Relaxed structures: Immm Nb3B4(101) on P-3m1 La2O2Se(0001)

5 cells of Nb3B4(101) on 8 of La2O2Se(0001), with [15-1] along [5-4-10]; the film is strained by −1.2% and −2.1% in the plane and +0.8% along its normal. The learned potential PET-MAD placed the film on the substrate, for up to three pairs of terminations. DFT then relaxed up to 6 Å on each side of the interface, with the rest of the substrate held and the rest of the film rigid, and the same atoms of each slab alone.

The interface (80 B, 48 La, 60 Nb, 48 O and 24 Se atoms), relaxed in r2SCAN+rVV10:
260
Lattice="-2.037 10.5846 0 -10.185 -3.5282 0 0 0 46.08" pbc="T T F"
O -10.187 -1.178 6.594
O -6.113 -1.178 6.594
O -8.15 2.351 6.594
O -4.076 2.351 6.594
O -10.187 5.879 6.594
O -6.113 5.879 6.594
O -2.039 5.879 6.594
O -4.076 9.407 6.594
La -8.151 -2.352 7.138
La -10.188 1.176 7.138
La -6.114 1.176 7.138
La -2.04 1.176 7.138
La -8.151 4.704 7.138
La -4.077 4.704 7.138
La -6.114 8.232 7.138
La -2.04 8.232 7.138
Se -8.149 0.003 9.219
Se -4.075 0.003 9.219
Se -0.001 0.003 9.219
Se -10.186 3.531 9.219
Se -6.112 3.531 9.219
Se -2.038 3.531 9.219
Se -8.149 7.059 9.219
Se -4.075 7.059 9.219
La -10.185 -1.176 11.292
La -6.111 -1.176 11.292
La -8.148 2.352 11.292
La -4.074 2.352 11.292
La -10.185 5.88 11.292
La -6.111 5.88 11.292
La -2.037 5.88 11.292
La -4.074 9.408 11.292
O -8.148 -2.352 11.922
O -10.185 1.176 11.922
O -6.111 1.176 11.922
O -2.037 1.176 11.922
O -8.148 4.704 11.922
O -4.074 4.704 11.922
O -6.111 8.232 11.922
O -2.037 8.232 11.922
O -10.185 -1.176 13.692
O -6.111 -1.176 13.692
O -8.148 2.352 13.692
O -4.074 2.352 13.692
O -10.185 5.88 13.692
O -6.111 5.88 13.692
O -2.037 5.88 13.692
O -4.074 9.408 13.692
La -8.148 -2.352 14.322
La -10.185 1.176 14.322
La -6.111 1.176 14.322
La -2.037 1.176 14.322
La -8.148 4.704 14.322
La -4.074 4.704 14.322
La -6.111 8.232 14.322
La -2.037 8.232 14.322
Se -8.148 0 16.383
Se -4.074 0 16.383
Se 0 0 16.383
Se -10.185 3.528 16.383
Se -6.111 3.528 16.383
Se -2.037 3.528 16.383
Se -8.148 7.056 16.383
Se -4.074 7.056 16.383
La -10.185 -1.176 18.445
La -6.111 -1.176 18.445
La -8.148 2.352 18.445
La -4.074 2.352 18.445
La -10.185 5.88 18.445
La -6.111 5.88 18.445
La -2.037 5.88 18.445
La -4.074 9.408 18.445
O -8.148 -2.352 19.075
O -10.185 1.176 19.075
O -6.111 1.176 19.075
O -2.037 1.176 19.075
O -8.148 4.704 19.075
O -4.074 4.704 19.075
O -6.111 8.232 19.075
O -2.037 8.232 19.075
O -10.185 -1.176 20.845
O -6.111 -1.176 20.845
O -8.148 2.352 20.845
O -4.074 2.352 20.845
O -10.185 5.88 20.845
O -6.111 5.88 20.845
O -2.037 5.88 20.845
O -4.074 9.408 20.845
La -8.133 -2.367 21.456
La -10.2 1.172 21.497
La -6.098 1.168 21.459
La -2.063 1.186 21.484
La -8.152 4.719 21.497
La -4.054 4.697 21.456
La -6.133 8.249 21.484
La -2.022 8.223 21.457
Se -4.137 0.035 23.418
Se -8.151 -0.125 23.48
Se -6.004 3.593 23.483
Se -12.149 7.02 23.471
Se -4.006 7.007 23.474
Se -10.206 3.54 23.739
Se -2.109 3.644 23.684
Se -8.282 7.059 23.678
La -7.864 2.186 25.231
La -4.154 9.453 25.185
La -10.214 -1.281 25.362
La -6.039 5.959 25.363
O -5.974 1.096 25.787
O -2 1.055 25.975
La -10.481 5.951 26.005
La -2.247 6.102 26.008
O -5.991 8.259 25.974
La -6.289 -1.116 26.141
La -4.219 2.476 26.147
O -8.564 -2.451 26.416
O -4.202 5.129 26.445
O -2.368 8.422 26.459
O -8.666 0.7 27.031
O -6.979 3.615 27.033
Nb -1.972 0.754 27.933
Nb -5.717 8.379 27.933
Nb -10.433 0.089 28.097
Nb -8.875 2.765 28.068
Nb -7.337 5.451 28.095
B -4.11 0.014 28.375
B -2.459 2.916 28.431
B -7.835 7.718 28.429
B -11.059 2.199 28.465
B -9.477 4.94 28.464
Nb -2.9 8.725 28.701
B -7.164 -1.932 28.829
B -5.568 0.855 28.762
B -3.952 3.63 28.83
B -10.858 5.819 28.827
B -2.326 6.484 28.827
Nb -9.405 -2.517 28.869
Nb -4.563 5.863 28.853
Nb -7.806 0.286 29.041
Nb -6.195 3.078 29.042
B -2.987 -0.634 29.611
B -9.967 1.543 29.736
B -1.363 2.228 29.653
B -8.362 4.322 29.736
B -6.69 7.113 29.65
Nb -5.382 -1.121 30.073
Nb -3.763 1.683 30.073
Nb -10.713 3.826 30.104
Nb -2.154 4.52 30.101
Nb -9.071 6.651 30.1
B -11.465 6.139 30.429
B -2.908 6.85 30.428
B -7.757 -1.638 30.467
B -6.114 1.17 30.471
B -4.504 3.999 30.466
Nb -9.845 -0.431 31.021
Nb -1.284 0.271 30.987
Nb -8.214 2.384 31.035
Nb -6.592 5.203 31.02
Nb -4.956 8.024 30.987
B -3.511 -0.332 31.395
B -10.459 1.802 31.444
B -1.894 2.492 31.415
B -8.833 4.619 31.444
B -7.184 7.44 31.413
B -6.648 -2.275 31.817
B -5.015 0.536 31.812
B -3.397 3.356 31.817
B -10.335 5.489 31.822
B -1.779 6.195 31.822
Nb -8.883 -2.872 32.147
Nb -3.998 5.589 32.146
Nb -2.374 8.419 32.148
Nb -7.244 -0.057 32.169
Nb -5.617 2.762 32.169
B -9.364 1.168 32.742
B -0.808 1.87 32.725
B -7.734 3.991 32.742
B -6.101 6.814 32.724
B -4.471 9.633 32.712
Nb -4.786 -1.473 33.148
Nb -3.161 1.342 33.148
Nb -10.094 3.468 33.155
Nb -1.536 4.169 33.156
Nb -8.458 6.291 33.156
B -7.161 -1.999 33.557
B -5.531 0.823 33.557
B -3.902 3.646 33.557
B -10.827 5.763 33.557
B -2.272 6.468 33.557
Nb -9.275 -0.758 34.117
Nb -0.72 -0.052 34.117
Nb -7.646 2.065 34.117
Nb -6.016 4.887 34.117
Nb -4.386 7.71 34.117
B -2.944 -0.655 34.484
B -9.87 1.462 34.484
B -1.315 2.167 34.484
B -8.24 4.284 34.484
B -6.611 7.107 34.484
B -4.442 0.206 34.888
B -2.813 3.028 34.888
B -9.739 5.145 34.888
B -1.183 5.851 34.888
B -8.109 7.968 34.888
Nb -6.654 -0.4 35.266
Nb -5.024 2.423 35.266
Nb -3.395 5.245 35.266
Nb -10.321 7.362 35.266
Nb -1.765 8.068 35.266
B -10.403 -1.994 35.791
B -8.774 0.828 35.791
B -7.144 3.651 35.791
B -5.515 6.474 35.791
B -3.885 9.296 35.791
Nb -2.597 1.025 36.231
Nb -9.523 3.142 36.231
Nb -0.968 3.847 36.231
Nb -7.894 5.964 36.231
Nb -6.264 8.787 36.231
B -4.958 0.504 36.673
B -3.329 3.326 36.673
B -10.254 5.443 36.673
B -1.699 6.149 36.673
B -8.625 8.266 36.673
Nb -8.666 -1.118 37.194
Nb -7.037 1.705 37.194
Nb -5.407 4.527 37.194
Nb -3.778 7.35 37.194
Nb -2.148 10.172 37.194
B -9.273 1.113 37.518
B -0.717 1.819 37.518
B -7.643 3.936 37.518
B -6.013 6.758 37.518
B -4.384 9.581 37.518
B -3.83 -0.147 37.91
B -10.755 1.97 37.91
B -2.2 2.675 37.91
B -9.126 4.792 37.91
B -7.496 7.615 37.91
Nb -6.082 -0.729 38.499
Nb -4.453 2.094 38.499
Nb -11.378 4.211 38.499
Nb -2.823 4.916 38.499
Nb -9.749 7.033 38.499
B -9.858 -2.313 38.775
B -8.229 0.51 38.775
B -6.599 3.332 38.775
B -4.97 6.155 38.775
B -3.34 8.977 38.775
Nb -10.508 -0.057 39.235
Nb -1.953 0.648 39.235
Nb -8.879 2.765 39.235
Nb -7.249 5.588 39.235
Nb -5.619 8.41 39.235
B -4.201 0.067 39.563
B -11.127 2.184 39.563
B -2.572 2.89 39.563
B -9.497 5.007 39.563
B -7.868 7.829 39.563

The strained slab of Immm Nb3B4(101) alone (80 B and 60 Nb atoms), relaxed in r2SCAN+rVV10:
140
Lattice="-2.037 10.5846 0 -10.185 -3.5282 0 0 0 25.6" pbc="T T F"
Nb -10.527 -0.05 7.027
Nb -1.971 0.655 7.027
Nb -8.897 2.772 7.027
Nb -7.267 5.595 7.027
Nb -5.638 8.417 7.027
B -4.118 0.013 7.425
B -11.044 2.13 7.425
B -2.489 2.836 7.425
B -9.415 4.953 7.425
B -7.785 7.775 7.425
B -7.195 -1.974 7.818
B -5.566 0.849 7.818
B -3.936 3.672 7.818
B -10.862 5.789 7.818
B -2.307 6.494 7.818
Nb -9.449 -2.554 8.069
Nb -7.819 0.268 8.069
Nb -6.189 3.091 8.069
Nb -4.56 5.913 8.069
Nb -2.93 8.736 8.069
B -3.006 -0.629 8.672
B -9.932 1.488 8.672
B -1.376 2.194 8.672
B -8.302 4.311 8.672
B -6.672 7.133 8.672
Nb -5.381 -1.139 9.096
Nb -3.752 1.683 9.096
Nb -10.678 3.8 9.096
Nb -2.122 4.506 9.096
Nb -9.048 6.623 9.096
B -7.742 -1.658 9.485
B -6.112 1.164 9.485
B -4.482 3.987 9.485
B -11.408 6.104 9.485
B -2.853 6.809 9.485
Nb -9.844 -0.443 10.04
Nb -1.289 0.262 10.04
Nb -8.215 2.379 10.04
Nb -6.585 5.202 10.04
Nb -4.956 8.024 10.04
B -3.518 -0.333 10.435
B -10.444 1.784 10.435
B -1.889 2.49 10.435
B -8.815 4.607 10.435
B -7.185 7.429 10.435
B -6.647 -2.291 10.835
B -5.017 0.532 10.835
B -3.387 3.354 10.835
B -10.313 5.471 10.835
B -1.758 6.177 10.835
Nb -8.871 -2.889 11.182
Nb -7.241 -0.067 11.182
Nb -5.611 2.756 11.182
Nb -3.982 5.579 11.182
Nb -2.352 8.401 11.182
B -9.358 1.16 11.758
B -0.803 1.866 11.758
B -7.729 3.983 11.758
B -6.099 6.805 11.758
B -4.47 9.628 11.758
Nb -4.784 -1.484 12.18
Nb -3.155 1.338 12.18
Nb -10.081 3.455 12.18
Nb -1.525 4.161 12.18
Nb -8.451 6.278 12.18
B -7.152 -2.009 12.583
B -5.523 0.813 12.583
B -3.893 3.636 12.583
B -10.819 5.753 12.583
B -2.264 6.458 12.583
Nb -9.267 -0.768 13.143
Nb -0.711 -0.062 13.143
Nb -7.637 2.055 13.143
Nb -6.008 4.877 13.143
Nb -4.378 7.7 13.143
B -2.936 -0.665 13.51
B -9.862 1.451 13.51
B -1.306 2.157 13.51
B -8.232 4.274 13.51
B -6.602 7.097 13.51
B -4.434 0.196 13.913
B -2.804 3.018 13.913
B -9.73 5.135 13.913
B -1.175 5.841 13.913
B -8.101 7.958 13.913
Nb -6.646 -0.41 14.292
Nb -5.016 2.413 14.292
Nb -3.386 5.235 14.292
Nb -10.312 7.352 14.292
Nb -1.757 8.058 14.292
B -10.395 -2.004 14.816
B -8.765 0.818 14.816
B -7.136 3.641 14.816
B -5.506 6.463 14.816
B -3.877 9.286 14.816
Nb -2.589 1.015 15.257
Nb -9.515 3.132 15.257
Nb -0.959 3.837 15.257
Nb -7.885 5.954 15.257
Nb -6.255 8.777 15.257
B -4.95 0.494 15.698
B -3.32 3.316 15.698
B -10.246 5.433 15.698
B -1.69 6.139 15.698
B -8.616 8.256 15.698
Nb -8.658 -1.128 16.22
Nb -7.028 1.694 16.22
Nb -5.399 4.517 16.22
Nb -3.769 7.34 16.22
Nb -2.14 10.162 16.22
B -9.264 1.103 16.543
B -0.709 1.809 16.543
B -7.635 3.925 16.543
B -6.005 6.748 16.543
B -4.375 9.571 16.543
B -3.821 -0.157 16.936
B -10.747 1.959 16.936
B -2.192 2.665 16.936
B -9.117 4.782 16.936
B -7.488 7.605 16.936
Nb -6.074 -0.739 17.525
Nb -4.444 2.084 17.525
Nb -11.37 4.2 17.525
Nb -2.814 4.906 17.525
Nb -9.74 7.023 17.525
B -9.85 -2.323 17.801
B -8.22 0.5 17.801
B -6.591 3.322 17.801
B -4.961 6.145 17.801
B -3.331 8.967 17.801
Nb -10.5 -0.068 18.261
Nb -1.944 0.638 18.261
Nb -8.87 2.755 18.261
Nb -7.24 5.578 18.261
Nb -5.611 8.4 18.261
B -4.193 0.057 18.589
B -11.118 2.174 18.589
B -2.563 2.88 18.589
B -9.489 4.997 18.589
B -7.859 7.819 18.589

The interface (80 B, 48 La, 60 Nb, 48 O and 24 Se atoms), relaxed in r2SCAN+rVV10:
260
Lattice="-2.037 10.5846 0 -10.185 -3.5282 0 0 0 46.08" pbc="T T F"
O -10.187 -1.178 6.622
O -6.113 -1.178 6.622
O -8.15 2.351 6.622
O -4.076 2.351 6.622
O -10.187 5.879 6.622
O -6.113 5.879 6.622
O -2.039 5.879 6.622
O -4.076 9.407 6.622
La -8.151 -2.352 7.166
La -10.188 1.176 7.166
La -6.114 1.176 7.166
La -2.04 1.176 7.166
La -8.151 4.704 7.166
La -4.077 4.704 7.166
La -6.114 8.232 7.166
La -2.04 8.232 7.166
Se -8.149 0.003 9.246
Se -4.075 0.003 9.246
Se -0.001 0.003 9.246
Se -10.186 3.531 9.246
Se -6.112 3.531 9.246
Se -2.038 3.531 9.246
Se -8.149 7.059 9.246
Se -4.075 7.059 9.246
La -10.185 -1.176 11.32
La -6.111 -1.176 11.32
La -8.148 2.352 11.32
La -4.074 2.352 11.32
La -10.185 5.88 11.32
La -6.111 5.88 11.32
La -2.037 5.88 11.32
La -4.074 9.408 11.32
O -8.148 -2.352 11.95
O -10.185 1.176 11.95
O -6.111 1.176 11.95
O -2.037 1.176 11.95
O -8.148 4.704 11.95
O -4.074 4.704 11.95
O -6.111 8.232 11.95
O -2.037 8.232 11.95
O -10.185 -1.176 13.72
O -6.111 -1.176 13.72
O -8.148 2.352 13.72
O -4.074 2.352 13.72
O -10.185 5.88 13.72
O -6.111 5.88 13.72
O -2.037 5.88 13.72
O -4.074 9.408 13.72
La -8.148 -2.352 14.35
La -10.185 1.176 14.35
La -6.111 1.176 14.35
La -2.037 1.176 14.35
La -8.148 4.704 14.35
La -4.074 4.704 14.35
La -6.111 8.232 14.35
La -2.037 8.232 14.35
Se -8.148 0 16.411
Se -4.074 0 16.411
Se 0 0 16.411
Se -10.185 3.528 16.411
Se -6.111 3.528 16.411
Se -2.037 3.528 16.411
Se -8.148 7.056 16.411
Se -4.074 7.056 16.411
La -10.185 -1.176 18.472
La -6.111 -1.176 18.472
La -8.148 2.352 18.472
La -4.074 2.352 18.472
La -10.185 5.88 18.472
La -6.111 5.88 18.472
La -2.037 5.88 18.472
La -4.074 9.408 18.472
O -8.148 -2.352 19.102
O -10.185 1.176 19.102
O -6.111 1.176 19.102
O -2.037 1.176 19.102
O -8.148 4.704 19.102
O -4.074 4.704 19.102
O -6.111 8.232 19.102
O -2.037 8.232 19.102
O -10.185 -1.176 20.872
O -6.111 -1.176 20.872
O -8.148 2.352 20.872
O -4.074 2.352 20.872
O -10.185 5.88 20.872
O -6.111 5.88 20.872
O -2.037 5.88 20.872
O -4.074 9.408 20.872
La -8.139 -2.349 21.499
La -10.198 1.181 21.52
La -6.104 1.151 21.503
La -2.051 1.176 21.52
La -8.138 4.704 21.515
La -4.065 4.691 21.486
La -6.105 8.236 21.493
La -2.033 8.227 21.48
Se -4.055 7.004 23.337
Se -5.946 3.387 23.518
Se -8.104 7.177 23.542
Se -8.16 -0.007 23.573
Se -0.008 0.014 23.566
Se -10.285 3.502 23.576
Se -4.059 -0.029 23.7
Se -2.169 3.589 23.829
La -8.047 2.524 25.432
La -6.063 5.687 25.376
La -3.966 9.065 25.379
La -10.183 -1.169 25.462
O -8.156 4.786 25.579
La -10.034 5.968 25.695
La -6.119 -1.267 25.854
La -1.852 6.081 25.988
La -4.206 2.042 26.102
O -8.188 -2.268 26.179
O -4.004 6.634 26.221
O -1.886 8.543 26.231
O -6.353 0.925 26.251
O -3.717 -1.146 27.225
O -10.54 0.947 27.154
O -2.036 1.646 27.213
B -9.405 0.302 27.735
B -0.91 0.929 27.722
B -4.631 8.867 27.898
B -7.952 3.156 27.995
B -6.381 6.043 27.994
Nb -8.789 -1.973 28.176
Nb -7.153 0.959 28.229
Nb -2.348 9.264 28.199
Nb -4.123 6.552 28.264
Nb -5.728 3.798 28.351
B -6.567 -1.314 28.716
B -3.404 4.291 28.669
B -10.265 6.351 28.707
B -1.781 7.022 28.728
B -4.945 1.545 28.77
Nb -2.898 0.296 29.041
Nb -9.808 2.354 29.02
Nb -1.254 3.071 28.986
Nb -8.201 5.19 29.072
Nb -6.577 8.042 29.058
B -9.172 0.111 29.496
B -0.609 0.821 29.491
B -7.569 2.922 29.625
B -5.943 5.799 29.626
B -4.308 8.624 29.573
B -7.691 -0.713 29.935
B -11.369 7.012 29.926
B -6.053 2.109 30.013
B -4.442 4.925 29.985
B -2.84 7.711 29.959
Nb -5.455 -0.118 30.347
Nb -3.809 2.7 30.344
Nb -10.777 4.767 30.311
Nb -2.215 5.476 30.326
Nb -9.129 7.629 30.305
B -10.293 0.767 30.795
B -1.728 1.48 30.799
B -8.684 3.593 30.846
B -5.417 9.251 30.836
B -7.061 6.422 30.856
Nb -9.577 -1.531 31.251
Nb -7.952 1.284 31.289
Nb -6.321 4.116 31.294
Nb -4.693 6.953 31.294
Nb -3.057 9.767 31.27
B -7.206 -1.021 31.703
B -5.575 1.808 31.727
B -3.953 4.636 31.717
B -10.872 6.736 31.692
B -2.323 7.446 31.709
Nb -3.432 0.585 32.236
Nb -10.374 2.682 32.234
Nb -1.802 3.399 32.225
Nb -8.749 5.516 32.247
Nb -7.111 8.346 32.247
B -9.785 0.469 32.606
B -1.223 1.184 32.607
B -8.165 3.296 32.627
B -6.536 6.125 32.628
B -4.897 8.951 32.622
B -9.923 -3.212 33.01
B -8.298 -0.394 33.016
B -6.67 2.434 33.028
B -5.04 5.261 33.028
B -3.407 8.084 33.02
Nb -7.707 -2.616 33.397
Nb -6.077 0.206 33.397
Nb -4.448 3.029 33.397
Nb -11.374 5.145 33.397
Nb -2.818 5.851 33.397
B -3.943 -1.003 33.957
B -10.869 1.113 33.957
B -2.314 1.819 33.957
B -9.239 3.936 33.957
B -7.61 6.759 33.957
Nb -10.138 -1.199 34.359
Nb -1.583 -0.493 34.359
Nb -8.509 1.624 34.359
Nb -6.879 4.446 34.359
Nb -5.25 7.269 34.359
B -7.776 -0.688 34.775
B -6.146 2.135 34.775
B -4.517 4.958 34.775
B -11.443 7.074 34.775
B -2.887 7.78 34.775
Nb -5.664 -1.901 35.33
Nb -4.034 0.922 35.33
Nb -10.96 3.039 35.33
Nb -2.405 3.744 35.33
Nb -9.33 5.861 35.33
B -10.369 0.814 35.693
B -1.813 1.519 35.693
B -8.739 3.636 35.693
B -7.109 6.459 35.693
B -5.48 9.282 35.693
B -8.866 -0.055 36.087
B -0.311 0.65 36.087
B -7.237 2.767 36.087
B -5.607 5.59 36.087
B -3.978 8.412 36.087
Nb -8.27 -2.281 36.513
Nb -6.64 0.541 36.513
Nb -5.01 3.364 36.513
Nb -3.381 6.186 36.513
Nb -1.751 9.009 36.513
B -4.549 -0.664 37.028
B -2.919 2.158 37.028
B -9.845 4.275 37.028
B -1.29 4.981 37.028
B -8.215 7.098 37.028
Nb -2.184 -0.149 37.434
Nb -9.109 1.968 37.434
Nb -0.554 2.674 37.434
Nb -7.48 4.791 37.434
Nb -5.85 7.613 37.434
B -9.991 -3.17 37.845
B -8.361 -0.347 37.845
B -6.732 2.475 37.845
B -5.102 5.298 37.845
B -3.472 8.12 37.845
Nb -6.239 -1.57 38.458
Nb -4.609 1.252 38.458
Nb -2.98 4.075 38.458
Nb -9.905 6.192 38.458
Nb -1.35 6.897 38.458
B -4.005 -0.979 38.704
B -10.93 1.138 38.704
B -2.375 1.844 38.704
B -9.301 3.961 38.704
B -7.671 6.783 38.704
B -9.477 0.297 39.083
B -0.922 1.003 39.083
B -7.847 3.12 39.083
B -6.218 5.942 39.083
B -4.588 8.765 39.083
Nb -8.987 -1.866 39.528
Nb -7.358 0.956 39.528
Nb -5.728 3.779 39.528
Nb -4.098 6.601 39.528
Nb -2.469 9.424 39.528

The strained slab of Immm Nb3B4(101) alone (80 B and 60 Nb atoms), relaxed in r2SCAN+rVV10:
140
Lattice="-2.037 10.5846 0 -10.185 -3.5282 0 0 0 25.6" pbc="T T F"
B -9.557 0.295 6.999
B -1.001 1 6.999
B -7.927 3.117 6.999
B -6.298 5.94 6.999
B -4.668 8.762 7
Nb -8.93 -1.949 7.344
Nb -7.3 0.873 7.344
Nb -5.671 3.696 7.344
Nb -4.041 6.518 7.344
Nb -2.412 9.341 7.344
B -6.645 -1.387 7.777
B -5.015 1.436 7.777
B -3.386 4.258 7.777
B -10.312 6.375 7.777
B -1.756 7.081 7.777
Nb -2.888 0.208 8.054
Nb -9.814 2.325 8.054
Nb -1.259 3.031 8.054
Nb -8.184 5.148 8.054
Nb -6.555 7.97 8.054
B -9.182 0.078 8.652
B -0.627 0.784 8.652
B -7.553 2.901 8.652
B -5.923 5.724 8.652
B -4.294 8.546 8.652
B -7.693 -0.782 9.041
B -6.063 2.041 9.041
B -4.434 4.863 9.041
B -11.36 6.98 9.041
B -2.804 7.686 9.041
Nb -5.452 -0.194 9.378
Nb -3.823 2.629 9.378
Nb -10.749 4.746 9.378
Nb -2.193 5.451 9.378
Nb -9.119 7.568 9.378
B -10.297 0.723 9.881
B -1.742 1.429 9.881
B -8.668 3.546 9.881
B -7.038 6.368 9.881
B -5.408 9.191 9.881
Nb -9.561 -1.585 10.339
Nb -7.932 1.238 10.339
Nb -6.302 4.061 10.339
Nb -4.672 6.883 10.339
Nb -3.043 9.706 10.339
B -7.192 -1.073 10.772
B -5.563 1.75 10.772
B -3.933 4.572 10.772
B -10.859 6.689 10.772
B -2.304 7.395 10.772
Nb -3.433 0.526 11.298
Nb -10.359 2.643 11.298
Nb -1.804 3.348 11.298
Nb -8.729 5.465 11.298
Nb -7.1 8.288 11.298
B -9.776 0.423 11.684
B -1.22 1.129 11.684
B -8.146 3.246 11.684
B -6.517 6.068 11.684
B -4.887 8.891 11.684
B -9.914 -3.263 12.087
B -8.284 -0.441 12.087
B -6.655 2.382 12.087
B -5.025 5.204 12.087
B -3.396 8.027 12.087
Nb -6.067 0.153 12.459
Nb -4.437 2.976 12.459
Nb -11.363 5.093 12.459
Nb -2.807 5.799 12.459
Nb -9.733 7.915 12.459
B -3.933 -1.056 13.02
B -10.858 1.061 13.02
B -2.303 1.767 13.02
B -9.229 3.883 13.02
B -7.599 6.706 13.02
Nb -10.128 -1.252 13.422
Nb -8.498 1.571 13.422
Nb -6.868 4.393 13.422
Nb -5.239 7.216 13.422
Nb -3.609 10.039 13.422
B -7.765 -0.74 13.838
B -6.136 2.082 13.838
B -4.506 4.905 13.838
B -11.432 7.022 13.838
B -2.876 7.727 13.838
Nb -5.653 -1.954 14.393
Nb -4.023 0.869 14.393
Nb -10.949 2.986 14.393
Nb -2.394 3.692 14.393
Nb -9.32 5.808 14.393
B -10.358 0.761 14.756
B -1.802 1.467 14.756
B -8.728 3.584 14.756
B -7.099 6.406 14.756
B -5.469 9.229 14.756
B -8.855 -0.108 15.15
B -0.3 0.598 15.15
B -7.226 2.715 15.15
B -5.596 5.537 15.15
B -3.967 8.36 15.15
Nb -8.259 -2.334 15.575
Nb -6.629 0.489 15.575
Nb -5 3.311 15.575
Nb -3.37 6.134 15.575
Nb -1.74 8.956 15.575
B -4.538 -0.717 16.09
B -2.908 2.106 16.09
B -9.834 4.222 16.09
B -1.279 4.928 16.09
B -8.204 7.045 16.09
Nb -2.173 -0.201 16.496
Nb -9.098 1.915 16.496
Nb -0.543 2.621 16.496
Nb -7.469 4.738 16.496
Nb -5.839 7.561 16.496
B -9.98 -3.222 16.907
B -8.35 -0.4 16.907
B -6.721 2.423 16.907
B -5.091 5.245 16.907
B -3.462 8.068 16.907
Nb -6.228 -1.623 17.521
Nb -4.598 1.199 17.521
Nb -2.969 4.022 17.521
Nb -9.895 6.139 17.521
Nb -1.339 6.845 17.521
B -3.994 -1.031 17.767
B -10.919 1.085 17.767
B -2.364 1.791 17.767
B -9.29 3.908 17.767
B -7.66 6.731 17.767
B -9.466 0.244 18.145
B -0.911 0.95 18.145
B -7.837 3.067 18.145
B -6.207 5.89 18.145
B -4.577 8.712 18.145
Nb -8.976 -1.919 18.591
Nb -7.347 0.904 18.591
Nb -5.717 3.726 18.591
Nb -4.088 6.549 18.591
Nb -2.458 9.371 18.591
